Relaxed structures from a DFT study of these cases:
- bis(cyclopentadienyl)ruthenium adsorbed on a full inhibitor layer of butanethiol (bound by BuSH → C4H9S* + ½ H2; 5.7 per nm²) on bare Ru(0001)
- the reaction [C4H9S]* + RuCp2 → C5H5* + [C4H9S]Ru(C5H5) (RuCp2 = bis(cyclopentadienyl)ruthenium) at a full inhibitor layer of butanethiol (bound by BuSH → C4H9S* + ½ H2; 5.7 per nm²) on bare Ru(0001)
- the reaction RuCp2 → C10H9Ru* + H* (by C-H scission; RuCp2 = bis(cyclopentadienyl)ruthenium) at a full inhibitor layer of butanethiol (bound by BuSH → C4H9S* + ½ H2; 5.7 per nm²) on bare Ru(0001)
- bis(cyclopentadienyl)ruthenium adsorbed on a full inhibitor layer of butanethiol (bound by BuSH → C4H9S* + ½ H2; 5.7 per nm²), less one molecule per cell, on bare Ru(0001)
- the reaction RuCp2 → C10H9Ru* + H* (by C-H scission; RuCp2 = bis(cyclopentadienyl)ruthenium) at a full inhibitor layer of butanethiol (bound by BuSH → C4H9S* + ½ H2; 5.7 per nm²), less one molecule per cell, on bare Ru(0001)
- the reaction [C4H9S]* + RuCp2 → C5H5* + [C4H9S]Ru(C5H5) (RuCp2 = bis(cyclopentadienyl)ruthenium) at a full inhibitor layer of butanethiol (bound by BuSH → C4H9S* + ½ H2; 5.7 per nm²), less one molecule per cell, on bare Ru(0001)

They can include metastable forms and reference structures, such as a clean host or a free molecule. Learned potentials proposed many of the starting structures, and made any amorphous part.

A slab (C46H91Ru101S9), relaxed in r2SCAN+rVV10 with the first 50 atoms held:
247
Lattice="13.485 0 0 -6.7425 11.6784 0 0 0 32.5" pbc="T T F"
Ru 0 1.557 6
Ru 2.697 1.557 6
Ru 5.394 1.557 6
Ru 8.091 1.557 6
Ru 10.788 1.557 6
Ru -1.349 3.893 6
Ru 1.348 3.893 6
Ru 4.045 3.893 6
Ru 6.742 3.893 6
Ru 9.439 3.893 6
Ru -2.697 6.229 6
Ru 0 6.229 6
Ru 2.697 6.229 6
Ru 5.394 6.229 6
Ru 8.091 6.229 6
Ru -4.046 8.564 6
Ru -1.349 8.564 6
Ru 1.348 8.564 6
Ru 4.045 8.564 6
Ru 6.742 8.564 6
Ru -5.394 10.9 6
Ru -2.697 10.9 6
Ru 0 10.9 6
Ru 2.697 10.9 6
Ru 5.394 10.9 6
Ru 1.348 0.779 8.126
Ru 4.045 0.779 8.126
Ru 6.742 0.779 8.126
Ru 9.439 0.779 8.126
Ru 12.136 0.779 8.126
Ru 0 3.114 8.126
Ru 2.697 3.114 8.126
Ru 5.394 3.114 8.126
Ru 8.091 3.114 8.126
Ru 10.788 3.114 8.126
Ru -1.349 5.45 8.126
Ru 1.348 5.45 8.126
Ru 4.045 5.45 8.126
Ru 6.742 5.45 8.126
Ru 9.439 5.45 8.126
Ru -2.697 7.786 8.126
Ru 0 7.786 8.126
Ru 2.697 7.786 8.126
Ru 5.394 7.786 8.126
Ru 8.091 7.786 8.126
Ru -4.046 10.121 8.126
Ru -1.349 10.121 8.126
Ru 1.348 10.121 8.126
Ru 4.045 10.121 8.126
Ru 6.742 10.121 8.126
Ru 2.688 1.568 10.236
Ru 5.394 1.555 10.241
Ru 8.097 1.551 10.234
Ru 10.785 1.559 10.239
Ru -1.352 3.895 10.247
Ru -2.701 6.23 10.24
Ru -0.006 6.222 10.235
Ru 5.393 6.241 10.241
Ru 8.078 6.234 10.243
Ru -4.05 8.57 10.241
Ru -1.34 8.552 10.238
Ru 4.053 8.568 10.235
Ru 0.01 10.905 10.241
Ru 2.702 10.897 10.233
Ru 0.007 1.561 10.266
Ru 1.355 3.881 10.257
Ru 4.041 3.892 10.263
Ru 6.732 3.9 10.256
Ru 9.45 3.889 10.251
Ru 2.692 6.226 10.266
Ru 1.35 8.558 10.25
Ru 6.736 8.568 10.259
Ru -5.391 10.904 10.261
Ru -2.704 10.901 10.25
Ru 5.397 10.902 10.259
Ru 1.363 0.791 12.331
Ru 4.062 0.783 12.289
Ru 6.764 0.77 12.307
Ru 9.426 0.767 12.296
Ru 12.133 0.777 12.309
Ru 5.396 3.095 12.317
Ru 10.777 3.095 12.324
Ru -0.017 3.15 12.339
Ru 8.075 3.151 12.298
Ru -1.344 5.438 12.309
Ru 4.042 5.426 12.323
Ru 9.452 5.442 12.298
Ru 1.341 5.474 12.298
Ru 6.765 5.455 12.324
Ru -2.672 7.756 12.296
Ru 0.011 7.81 12.317
Ru 2.687 7.761 12.321
Ru 5.424 7.773 12.333
Ru 8.095 7.787 12.314
Ru -4.019 10.121 12.323
Ru -1.344 10.117 12.289
Ru 1.339 10.12 12.315
Ru 4.048 10.115 12.315
Ru 6.75 10.175 12.344
Ru 2.684 3.135 12.353
S -3.992 8.433 14.029
S 4.04 8.545 13.998
S 5.412 1.349 14.086
S 10.575 1.582 14.101
S 7.939 4.608 14.148
S 0.087 9.299 14.107
S -0.316 4.6 14.197
S 3.564 4.228 14.284
S -5.81 11.306 14.288
H -0.305 1.541 15.12
H -2.502 4.5 15.225
H 2.266 5.977 15.391
H 6.178 9.488 15.437
H 8.611 1.32 15.452
H 5.992 4.439 15.539
H 1.612 8.147 15.513
H -1.592 11.13 15.5
H 3.741 0.518 15.562
C 4.831 0.49 15.619
C 0.1 0.646 15.592
C -1.498 4.309 15.609
C 9.583 1.77 15.668
C 7.035 4.167 15.711
C 2.604 4.978 15.677
C 0.634 8.585 15.722
H 9.457 2.847 15.792
H 7.096 3.08 15.779
H -1.412 3.247 15.847
H 1.72 4.349 15.801
H -3.934 6.818 15.754
C -4.2 7.879 15.771
C 4.255 8.646 15.824
H -0.064 7.772 15.934
H 6.203 7.806 15.907
H 12.759 0.052 15.992
H 8.216 7.965 15.964
C 5.732 8.771 16.132
H 3.684 9.522 16.148
H 1.963 1.516 16.186
H 3.801 7.746 16.246
H -1.415 6.213 16.607
H -2.33 8.598 16.565
H 1.357 10.42 16.588
H 10.361 0.071 16.735
C 1.126 0.987 16.66
H -3.675 9.718 16.75
C -1.153 5.167 16.812
H 4.332 5.612 16.811
C -3.402 8.657 16.796
C 0.67 9.603 16.845
C 5.353 1.133 16.885
H 6.449 1.071 16.911
C 10.26 1.155 16.873
H 5.103 2.2 16.882
C 7.634 4.835 16.931
C 3.445 4.978 16.943
H 7.509 5.922 16.866
H 11.277 1.547 16.96
H 8.717 4.657 16.95
H -0.07 5.153 16.977
H -0.321 10.055 16.951
H 1.538 0.06 17.082
H 3.824 3.964 17.118
H 0.237 2.81 17.355
C 6.008 9.183 17.572
H 7.077 9.408 17.677
C 0.565 1.856 17.78
H 5.48 10.122 17.782
H 10.548 4.863 17.982
H 2.326 6.476 18.004
H 3.675 0.492 18.056
C 4.767 0.472 18.126
H 8.51 0.991 18.12
C -1.859 4.698 18.083
H 2.11 8.619 18.108
H -1.699 11.093 18.133
H -0.331 1.382 18.2
C 9.505 1.449 18.165
H 9.338 2.53 18.239
H 7.074 3.224 18.239
H -1.729 3.616 18.19
C 7.015 4.317 18.228
H 5.949 4.56 18.242
H 1.724 4.851 18.213
C 2.645 5.44 18.157
H -3.4 7.034 18.203
C -3.672 8.094 18.192
C 1.071 8.961 18.173
H 6.086 7.167 18.344
H 0.466 8.059 18.325
H 8.733 8.123 18.383
H 2.486 2.557 18.487
H 4.517 7.94 18.532
C 5.595 8.117 18.574
C 1.574 2.11 18.891
H -1.858 8.832 19.118
H -1.407 6.483 19.237
C -1.337 5.397 19.332
C -2.936 8.829 19.301
H 1.563 10.761 19.283
H 3.746 11.578 19.344
C 10.257 0.968 19.398
C 5.21 1.133 19.423
H 1.851 1.18 19.394
H -3.264 9.869 19.372
C 0.91 9.891 19.368
H -0.115 10.258 19.446
H 6.299 1.109 19.527
H 11.208 1.499 19.498
H 4.901 2.181 19.452
H 8.742 4.573 19.518
C 7.692 4.875 19.473
H -0.285 5.151 19.501
C 3.397 5.313 19.476
H 4.333 5.873 19.46
H 7.667 5.967 19.486
H 5.842 8.398 19.599
H 6.41 11.146 19.562
H 1.177 2.788 19.651
H 3.641 4.269 19.687
H -1.897 5.105 20.223
H 4.78 0.634 20.295
H 9.687 1.137 20.314
H 2.8 5.688 20.311
H -3.104 8.36 20.273
H 1.152 9.383 20.304
H 7.204 4.519 20.384
H 3.548 9.072 20.445
H 7.935 9.182 20.599
C 6.754 11.085 20.582
C 7.563 10.044 21.132
H 12.659 1.263 21.515
C 3.841 9.128 21.481
C 13.234 0.356 21.617
H 5.059 7.27 21.764
C 4.644 8.175 22.18
Ru 5.657 10.103 22.185
H 2.885 11.032 22.169
C 3.49 10.168 22.396
C -5.686 10.348 22.508
C -6.349 11.578 22.808
H -5.104 9.756 23.197
C 4.786 8.625 23.529
C 4.074 9.857 23.662
H 0.385 0.397 23.764
H 5.334 8.123 24.31
H 3.988 10.446 24.561

A slab (C46H91Ru101S9), relaxed in r2SCAN+rVV10 with the first 50 atoms held:
247
Lattice="13.485 0 0 -6.7425 11.6784 0 0 0 32.5" pbc="T T F"
Ru 0 1.557 6
Ru 2.697 1.557 6
Ru 5.394 1.557 6
Ru 8.091 1.557 6
Ru 10.788 1.557 6
Ru -1.349 3.893 6
Ru 1.348 3.893 6
Ru 4.045 3.893 6
Ru 6.742 3.893 6
Ru 9.439 3.893 6
Ru -2.697 6.229 6
Ru 0 6.229 6
Ru 2.697 6.229 6
Ru 5.394 6.229 6
Ru 8.091 6.229 6
Ru -4.046 8.564 6
Ru -1.349 8.564 6
Ru 1.348 8.564 6
Ru 4.045 8.564 6
Ru 6.742 8.564 6
Ru -5.394 10.9 6
Ru -2.697 10.9 6
Ru 0 10.9 6
Ru 2.697 10.9 6
Ru 5.394 10.9 6
Ru 1.348 0.779 8.126
Ru 4.045 0.779 8.126
Ru 6.742 0.779 8.126
Ru 9.439 0.779 8.126
Ru 12.136 0.779 8.126
Ru 0 3.114 8.126
Ru 2.697 3.114 8.126
Ru 5.394 3.114 8.126
Ru 8.091 3.114 8.126
Ru 10.788 3.114 8.126
Ru -1.349 5.45 8.126
Ru 1.348 5.45 8.126
Ru 4.045 5.45 8.126
Ru 6.742 5.45 8.126
Ru 9.439 5.45 8.126
Ru -2.697 7.786 8.126
Ru 0 7.786 8.126
Ru 2.697 7.786 8.126
Ru 5.394 7.786 8.126
Ru 8.091 7.786 8.126
Ru -4.046 10.121 8.126
Ru -1.349 10.121 8.126
Ru 1.348 10.121 8.126
Ru 4.045 10.121 8.126
Ru 6.742 10.121 8.126
Ru 8.085 1.549 10.229
Ru 10.782 1.56 10.234
Ru -1.354 3.894 10.247
Ru 6.725 3.895 10.245
Ru 9.445 3.897 10.247
Ru -2.694 6.237 10.23
Ru -0.006 6.221 10.23
Ru 8.092 6.231 10.238
Ru -4.05 8.57 10.233
Ru -1.352 8.563 10.241
Ru 1.354 8.555 10.244
Ru 4.051 8.565 10.234
Ru -2.704 10.911 10.247
Ru 0.006 10.897 10.229
Ru 2.697 10.901 10.231
Ru 0.014 1.554 10.262
Ru 2.698 1.573 10.252
Ru 5.397 1.563 10.262
Ru 1.361 3.88 10.261
Ru 4.039 3.897 10.252
Ru 2.698 6.229 10.252
Ru 5.396 6.239 10.254
Ru 6.737 8.57 10.266
Ru -5.392 10.906 10.264
Ru 5.396 10.899 10.258
Ru 1.352 0.786 12.348
Ru 4.042 0.774 12.281
Ru 6.727 0.792 12.317
Ru 9.432 0.772 12.289
Ru 12.126 0.781 12.311
Ru -0.014 3.136 12.325
Ru 10.782 3.118 12.311
Ru 8.084 3.161 12.288
Ru -1.326 5.437 12.288
Ru 4.049 5.421 12.312
Ru 9.419 5.445 12.311
Ru 1.305 5.49 12.314
Ru 6.756 5.474 12.278
Ru -2.679 7.75 12.31
Ru -0.003 7.812 12.309
Ru 2.698 7.766 12.321
Ru 5.424 7.769 12.349
Ru 8.082 7.772 12.317
Ru -4.019 10.124 12.328
Ru -1.351 10.142 12.308
Ru 1.341 10.134 12.308
Ru 4.038 10.116 12.315
Ru 6.743 10.174 12.344
Ru 5.404 3.047 12.369
Ru 2.702 3.123 12.37
S -4.032 8.492 14.014
S 4.019 8.563 14.018
S 0.014 9.332 14.047
S 10.664 1.564 14.051
S 8.59 4.416 14.249
S -0.012 4.633 14.169
S 6.227 1.856 14.308
S 3.708 4.205 14.254
S -5.888 11.308 14.304
H 6.293 4.629 15.039
H -1.603 6.236 15.061
H 7.153 6.183 15.139
H 3.966 1.53 15.174
H -2.182 4.577 15.231
H 4.947 0.052 15.325
C 7.237 5.107 15.318
H 2.215 5.834 15.311
C 4.953 1.139 15.444
H -0.098 1.598 15.355
C -1.319 5.229 15.38
H 8.744 1.484 15.462
C -0.066 0.542 15.633
H 12.396 0.161 15.667
C 9.804 1.314 15.674
C 3.039 5.208 15.664
C -4.492 8.215 15.773
H 1.146 8.165 15.767
H 7.93 8.463 15.819
C 0.221 8.748 15.776
C 3.844 8.791 15.839
H 9.952 0.252 15.896
H 3.889 5.85 15.923
H 9.116 7.137 15.918
H 5.758 9.732 15.948
H -0.611 8.063 15.96
H 3.199 9.668 15.952
H 3.316 7.912 16.212
H 5.757 8.049 16.432
C 5.19 8.984 16.508
H 0.968 10.646 16.456
H 10.053 3.239 16.567
H 1.713 3.808 16.601
H -3.826 10.078 16.609
H -2.628 8.795 16.68
H 1.698 0.679 16.837
C 5.371 1.583 16.839
H 11.404 2.149 16.849
C 10.313 2.2 16.79
H 5.439 2.678 16.845
C 2.65 4.327 16.835
C 7.6 4.783 16.759
C -0.81 5.212 16.806
C -3.698 9.006 16.791
C 0.251 9.881 16.779
H -0.729 10.37 16.801
C 0.672 0.308 16.94
H 7.664 3.694 16.869
H 0.138 5.755 16.864
H 6.387 1.22 17.04
H 3.408 3.546 16.967
H 8.6 5.175 16.984
H -0.604 4.181 17.118
H -5.983 10.907 17.118
H -2 6.883 17.427
H 5.604 4.961 17.536
H 6.552 6.433 17.63
H 3.421 1.445 17.733
H -2.776 5.335 17.672
C 6.606 5.347 17.762
C -1.816 5.855 17.758
H 4.423 0.034 17.986
C 4.445 1.128 17.956
H -0.027 2.047 17.996
H 1.887 5.99 17.988
C 5.044 9.399 17.972
H 4.4 10.287 18.02
C 0.008 0.962 18.147
H 8.61 1.829 18.053
C 9.704 1.784 18.126
C 2.521 5.108 18.143
H 12.452 0.629 18.215
C -4.162 8.633 18.199
H 1.637 8.999 18.162
C 0.61 9.383 18.175
H 9.95 0.73 18.311
H -4.104 7.543 18.313
H 8.26 8.886 18.301
H 3.507 5.498 18.421
H -0.031 8.529 18.43
H 6.02 9.715 18.357
H 3.529 7.927 18.487
H 5.166 7.451 18.909
C 4.482 8.301 18.865
H 0.963 3.895 19.033
H 1.063 11.346 18.966
H 9.903 3.682 19.15
C 6.985 5.021 19.2
C -1.359 5.86 19.21
H -2.298 9.071 19.213
C 0.471 10.466 19.233
C 4.871 1.691 19.305
C 10.181 2.635 19.294
H 4.82 2.783 19.299
H 7.08 3.941 19.343
C 1.96 4.264 19.28
H -0.397 6.368 19.321
C -3.363 9.304 19.306
H -3.472 10.39 19.268
H -0.57 10.786 19.323
H 1.765 0.988 19.419
H 11.269 2.589 19.388
C 0.728 0.646 19.451
H 5.903 1.416 19.537
H 2.594 3.395 19.469
H 7.945 5.474 19.461
H -1.235 4.844 19.59
H -6 11.246 19.636
H 6.239 5.386 19.91
H -2.081 6.369 19.853
H 4.311 8.653 19.883
H 4.238 1.331 20.12
H 3.365 10.992 20.148
H 9.751 2.3 20.24
H 1.884 4.834 20.209
H 1.78 7.699 20.225
H 0.811 10.12 20.211
H 0.244 1.125 20.306
H -3.692 8.972 20.293
C 3.452 10.964 21.224
C 1.905 7.679 21.297
H 3.931 6.756 21.546
H 5.475 10.054 21.546
H 8.259 0.182 21.911
C 3.047 7.179 21.998
C 4.568 10.464 21.964
H -0.008 8.569 22.051
C 2.472 11.423 22.158
C 0.96 8.14 22.265
Ru 2.799 9.292 22.458
C 2.806 7.331 23.399
C 4.277 10.613 23.356
C 2.982 11.206 23.476
C 1.517 7.926 23.564
H 3.479 7.046 24.192
H 4.922 10.329 24.172
H 2.478 11.448 24.399
H 1.046 8.169 24.503

A slab (C36H81Ru100S9), relaxed in r2SCAN+rVV10 with the first 50 atoms held:
226
Lattice="13.485 0 0 -6.7425 11.6784 0 0 0 27.5" pbc="T T F"
Ru 0 1.557 6
Ru 2.697 1.557 6
Ru 5.394 1.557 6
Ru 8.091 1.557 6
Ru 10.788 1.557 6
Ru -1.349 3.893 6
Ru 1.348 3.893 6
Ru 4.045 3.893 6
Ru 6.742 3.893 6
Ru 9.439 3.893 6
Ru -2.697 6.229 6
Ru 0 6.229 6
Ru 2.697 6.229 6
Ru 5.394 6.229 6
Ru 8.091 6.229 6
Ru -4.046 8.564 6
Ru -1.349 8.564 6
Ru 1.348 8.564 6
Ru 4.045 8.564 6
Ru 6.742 8.564 6
Ru -5.394 10.9 6
Ru -2.697 10.9 6
Ru 0 10.9 6
Ru 2.697 10.9 6
Ru 5.394 10.9 6
Ru 1.348 0.779 8.126
Ru 4.045 0.779 8.126
Ru 6.742 0.779 8.126
Ru 9.439 0.779 8.126
Ru 12.136 0.779 8.126
Ru 0 3.114 8.126
Ru 2.697 3.114 8.126
Ru 5.394 3.114 8.126
Ru 8.091 3.114 8.126
Ru 10.788 3.114 8.126
Ru -1.349 5.45 8.126
Ru 1.348 5.45 8.126
Ru 4.045 5.45 8.126
Ru 6.742 5.45 8.126
Ru 9.439 5.45 8.126
Ru -2.697 7.786 8.126
Ru 0 7.786 8.126
Ru 2.697 7.786 8.126
Ru 5.394 7.786 8.126
Ru 8.091 7.786 8.126
Ru -4.046 10.121 8.126
Ru -1.349 10.121 8.126
Ru 1.348 10.121 8.126
Ru 4.045 10.121 8.126
Ru 6.742 10.121 8.126
Ru 8.085 1.549 10.228
Ru 10.782 1.56 10.234
Ru -1.354 3.894 10.248
Ru 6.725 3.895 10.246
Ru 9.446 3.897 10.247
Ru -2.693 6.236 10.232
Ru -0.005 6.221 10.231
Ru 8.092 6.231 10.238
Ru -4.05 8.57 10.233
Ru -1.353 8.562 10.243
Ru 1.354 8.554 10.245
Ru 4.051 8.565 10.236
Ru -2.705 10.911 10.245
Ru 0.006 10.897 10.228
Ru 2.698 10.9 10.232
Ru 0.013 1.554 10.261
Ru 2.698 1.572 10.25
Ru 5.397 1.564 10.261
Ru 1.36 3.881 10.26
Ru 4.039 3.896 10.251
Ru 2.698 6.229 10.252
Ru 5.396 6.239 10.255
Ru 6.737 8.57 10.267
Ru -5.393 10.905 10.263
Ru 5.395 10.899 10.258
Ru 1.352 0.785 12.346
Ru 4.042 0.774 12.28
Ru 6.728 0.792 12.314
Ru 9.433 0.773 12.288
Ru 12.125 0.781 12.311
Ru -0.015 3.137 12.324
Ru 10.782 3.119 12.312
Ru 8.084 3.161 12.287
Ru -1.327 5.438 12.288
Ru 4.05 5.42 12.31
Ru 9.42 5.446 12.311
Ru 1.303 5.49 12.314
Ru 6.758 5.474 12.279
Ru -2.68 7.751 12.313
Ru -0.003 7.817 12.312
Ru 2.699 7.765 12.323
Ru 8.083 7.772 12.316
Ru -4.019 10.125 12.327
Ru -1.352 10.141 12.308
Ru 1.344 10.134 12.306
Ru 4.039 10.112 12.318
Ru 6.742 10.174 12.345
Ru 5.403 3.045 12.371
Ru 2.7 3.122 12.366
Ru 5.422 7.77 12.35
S -4.036 8.498 14.015
S 4.016 8.558 14.029
S 10.662 1.563 14.052
S 0.011 9.348 14.051
S 3.717 4.19 14.248
S 8.574 4.426 14.249
S 0.009 4.617 14.176
S 6.237 1.855 14.305
S -5.894 11.316 14.305
H 6.276 4.631 15.035
H -1.599 6.224 15.04
H 7.123 6.192 15.125
H 3.986 1.516 15.189
H -2.179 4.566 15.203
H 4.974 0.039 15.316
H -0.095 1.627 15.327
C 7.216 5.118 15.313
H 2.236 5.838 15.285
C 4.976 1.125 15.446
C -1.317 5.217 15.361
H 8.733 1.451 15.45
C -0.059 0.577 15.625
C 3.061 5.218 15.645
H 12.404 0.196 15.678
C 9.794 1.297 15.67
H 1.075 8.076 15.734
C -4.523 8.238 15.769
H 7.903 8.506 15.799
C 0.174 8.697 15.759
H 9.957 0.237 15.892
H 3.914 5.864 15.884
H 9.063 7.159 15.919
H -0.688 8.042 15.907
C 3.819 8.797 15.851
H 3.147 9.656 15.943
H 5.716 9.771 15.942
H 3.312 7.908 16.23
H 5.734 8.115 16.507
C 5.151 9.042 16.531
H 1.011 10.52 16.541
H 10.015 3.228 16.553
H 1.739 3.84 16.621
H -3.836 10.092 16.607
H -2.659 8.79 16.692
H 1.723 0.723 16.8
C 5.406 1.555 16.841
C 10.283 2.193 16.786
C 2.679 4.361 16.837
C 7.575 4.81 16.758
C -0.828 5.199 16.794
C -3.726 9.019 16.792
C 0.248 9.78 16.815
C 0.694 0.369 16.927
H 11.374 2.154 16.855
H 5.472 2.651 16.86
H 7.656 3.722 16.874
H 0.118 5.746 16.869
H -0.705 10.319 16.854
H 6.425 1.191 17.029
H 3.437 3.583 16.983
H 8.567 5.219 16.988
H -0.623 4.168 17.105
H -5.973 10.972 17.134
H -2.031 6.864 17.412
H 5.572 4.946 17.519
H -2.81 5.313 17.624
H 6.481 6.441 17.616
H 3.465 1.41 17.745
C -1.851 5.832 17.733
C 6.562 5.357 17.751
H 0.034 2.146 17.941
C 4.489 1.084 17.957
H 8.572 1.811 18.035
H 1.904 6.044 17.952
C 4.991 9.532 17.972
H 4.322 10.401 17.977
H -2.279 11.668 17.969
C 0.055 1.066 18.124
C 9.665 1.782 18.12
C 2.56 5.181 18.121
H 1.527 8.661 18.123
H 12.495 0.749 18.213
C -4.208 8.656 18.197
C 0.565 9.181 18.18
H 9.926 0.737 18.329
H -4.164 7.566 18.314
H 8.217 8.924 18.289
H 5.959 9.894 18.333
H 3.544 5.597 18.366
H -0.18 8.411 18.415
H 3.507 8.07 18.607
C 4.468 8.471 18.931
H 5.165 7.633 18.997
H 9.836 3.704 19.107
H 1.035 3.986 19.092
H 1.32 11.012 19.058
C 6.935 5.045 19.194
C -1.419 5.818 19.193
H -2.348 9.07 19.229
C 4.926 1.619 19.314
H 4.89 2.712 19.326
C 10.116 2.662 19.277
H 7.041 3.967 19.344
C 2.04 4.362 19.294
H -0.461 6.328 19.325
C -3.409 9.322 19.308
C 0.602 10.221 19.289
H -3.499 10.409 19.262
C 0.787 0.776 19.427
H 1.831 1.089 19.369
H 11.203 2.624 19.39
H -0.376 10.691 19.417
H 5.954 1.325 19.539
H 2.683 3.499 19.482
H 7.89 5.509 19.457
H -1.299 4.797 19.558
H -5.967 11.383 19.65
H -2.154 6.316 19.831
H 6.182 5.408 19.897
H 4.335 8.875 19.937
H 4.289 1.254 20.124
H 9.669 2.346 20.222
H 1.996 4.954 20.211
H 0.886 9.779 20.246
H 0.33 1.298 20.271
H -3.755 9.002 20.293

A slab (C37H77Ru100S8), relaxed in r2SCAN+rVV10 with the first 50 atoms held:
222
Lattice="13.485 0 0 -6.7425 11.6784 0 0 0 32.5" pbc="T T F"
Ru 0 1.557 6
Ru 2.697 1.557 6
Ru 5.394 1.557 6
Ru 8.091 1.557 6
Ru 10.788 1.557 6
Ru -1.349 3.893 6
Ru 1.348 3.893 6
Ru 4.045 3.893 6
Ru 6.742 3.893 6
Ru 9.439 3.893 6
Ru -2.697 6.229 6
Ru 0 6.229 6
Ru 2.697 6.229 6
Ru 5.394 6.229 6
Ru 8.091 6.229 6
Ru -4.046 8.564 6
Ru -1.349 8.564 6
Ru 1.348 8.564 6
Ru 4.045 8.564 6
Ru 6.742 8.564 6
Ru -5.394 10.9 6
Ru -2.697 10.9 6
Ru 0 10.9 6
Ru 2.697 10.9 6
Ru 5.394 10.9 6
Ru 1.348 0.779 8.126
Ru 4.045 0.779 8.126
Ru 6.742 0.779 8.126
Ru 9.439 0.779 8.126
Ru 12.136 0.779 8.126
Ru 0 3.114 8.126
Ru 2.697 3.114 8.126
Ru 5.394 3.114 8.126
Ru 8.091 3.114 8.126
Ru 10.788 3.114 8.126
Ru -1.349 5.45 8.126
Ru 1.348 5.45 8.126
Ru 4.045 5.45 8.126
Ru 6.742 5.45 8.126
Ru 9.439 5.45 8.126
Ru -2.697 7.786 8.126
Ru 0 7.786 8.126
Ru 2.697 7.786 8.126
Ru 5.394 7.786 8.126
Ru 8.091 7.786 8.126
Ru -4.046 10.121 8.126
Ru -1.349 10.121 8.126
Ru 1.348 10.121 8.126
Ru 4.045 10.121 8.126
Ru 6.742 10.121 8.126
Ru 2.69 1.563 10.22
Ru 5.397 1.565 10.235
Ru 8.087 1.558 10.249
Ru 10.774 1.565 10.24
Ru -1.346 3.892 10.238
Ru 1.35 3.887 10.245
Ru 4.051 3.88 10.24
Ru 6.753 3.902 10.246
Ru 9.432 3.892 10.237
Ru -0.009 6.216 10.228
Ru 2.686 6.234 10.233
Ru 8.089 6.231 10.246
Ru -1.34 8.571 10.224
Ru 1.348 8.572 10.23
Ru 4.061 8.571 10.216
Ru -5.395 10.904 10.244
Ru -2.691 10.881 10.247
Ru 0.004 1.562 10.255
Ru -2.69 6.234 10.274
Ru 5.404 6.232 10.251
Ru -4.032 8.571 10.273
Ru 6.743 8.561 10.253
Ru -0.016 10.894 10.277
Ru 2.719 10.893 10.286
Ru 5.381 10.879 10.281
Ru 1.358 0.807 12.311
Ru 4.059 0.792 12.269
Ru 6.768 0.791 12.294
Ru 9.459 0.786 12.312
Ru 12.145 0.798 12.29
Ru -0.009 3.107 12.328
Ru 2.683 3.118 12.32
Ru 5.431 3.12 12.296
Ru 10.803 3.143 12.291
Ru 4.043 5.449 12.265
Ru -1.335 5.469 12.323
Ru 1.37 5.456 12.296
Ru 9.438 5.452 12.262
Ru -2.704 7.786 12.338
Ru 0.01 7.792 12.263
Ru 2.683 7.777 12.275
Ru 5.44 7.777 12.307
Ru 8.125 7.766 12.34
Ru -4.046 10.136 12.322
Ru 1.362 10.116 12.312
Ru 6.777 10.134 12.326
Ru 8.09 3.112 12.378
Ru 6.749 5.453 12.366
Ru -1.319 10.115 12.57
Ru 4.04 10.167 12.578
S 4.037 8.311 13.987
S 5.169 0.143 14.135
S -1.384 3.802 14.101
S 2.568 4.621 14.092
S -5.498 11.038 14.094
S 10.596 0.147 14.198
S 0.058 9.049 14.152
S -3.946 7.946 14.309
C 5.832 3.317 14.426
C 7.204 2.804 14.472
C 8.115 3.898 14.503
C 5.953 4.765 14.477
C 7.32 5.132 14.506
H 7.449 1.802 14.793
H 5.149 5.423 14.766
H 7.666 6.093 14.845
H 5.007 2.795 14.897
H 9.13 3.824 14.867
H 9.598 5.691 15.322
H -0.783 7.136 15.28
H 0.973 3.619 15.523
H 2.303 10.528 15.512
C -3.625 6.697 15.642
H -2.741 10.29 15.573
H 13.105 0.058 15.688
H 10.696 2.716 15.729
C 1.859 4.22 15.736
C -0.506 8.119 15.662
C -2.306 11.281 15.741
C 2.852 11.449 15.722
H 8.868 0.585 15.793
H 1.118 1.002 15.832
H -1.134 2.105 15.759
C -1.738 3.014 15.761
H -2.548 6.712 15.789
H 6.121 7.43 15.774
C 4.056 7.971 15.788
C -6.033 11.667 15.763
H 3.622 0.306 15.929
H 3.647 6.958 15.861
H -1.392 8.629 16.047
H 3.05 2.502 16.188
H 1.544 5.172 16.177
H 1.446 7.493 16.222
H 5.813 9.099 16.167
C 5.454 8.082 16.347
H 3.362 8.663 16.269
H -0.376 10.768 16.535
C 2.848 3.489 16.621
H 3.807 4.018 16.63
C 0.606 8.024 16.68
H 8.059 7.012 16.786
H 7.512 9.788 16.813
H -2.021 4.81 16.9
C 9.142 7.1 16.921
H 0.972 9.028 16.929
H 4.449 10.582 16.88
C -5.6 10.807 16.936
C -1.275 11.308 16.854
H 5.784 0.665 17.032
C -1.442 3.887 16.961
H -0.389 4.178 16.958
H -4.512 10.722 16.958
C 3.706 11.381 16.972
H 11.013 0.635 17.075
H -4.147 8.162 17.12
H 6.026 5.644 17.58
H -0.173 6.301 17.706
H 4.3 5.927 17.777
C 5.512 7.736 17.833
H 9.411 5.207 17.916
H 1.36 2.84 18.035
C 2.334 3.343 18.049
C 0.185 7.304 17.958
H -2.13 9.668 17.958
C 5.287 6.253 18.11
C 9.584 6.271 18.121
H 2.342 10.205 18.144
C -1.812 10.701 18.147
H -2.818 6.389 18.239
H 6.49 8.03 18.223
C 2.865 11.164 18.226
H 6.302 11.482 18.229
H 8.825 0.252 18.27
H -1.225 2.196 18.267
H 10.666 2.926 18.316
C -1.748 3.16 18.27
C -6.092 11.394 18.258
H 1.035 0.737 18.356
H -0.665 7.826 18.412
H 4.77 8.334 18.378
H -2.718 11.237 18.448
H 3.486 1.576 18.525
H 2.153 4.339 18.47
H 2.198 6.722 18.514
C 3.306 2.574 18.932
H 4.27 3.086 18.984
C 1.327 7.209 18.961
H 0.107 10.188 19.015
H 5.361 6.03 19.177
H 1.646 8.201 19.293
C -0.799 10.736 19.283
H 7.813 6.505 19.354
C 8.891 6.666 19.418
H 7.388 9.57 19.435
H 6.236 0.086 19.511
C -1.332 3.952 19.503
H -0.258 4.157 19.486
H 4.459 10.418 19.5
H -4.59 10.477 19.529
C -5.677 10.577 19.474
C 3.686 11.19 19.509
H 10.928 0.476 19.633
H -1.85 4.911 19.553
H -4.427 7.723 19.643
H 1.041 6.638 19.847
H 2.928 2.458 19.95
H -1.202 10.292 20.195
H 9.263 6.082 20.262
H -1.554 3.405 20.422
H -6.016 11.043 20.401
H 3.058 11.023 20.387
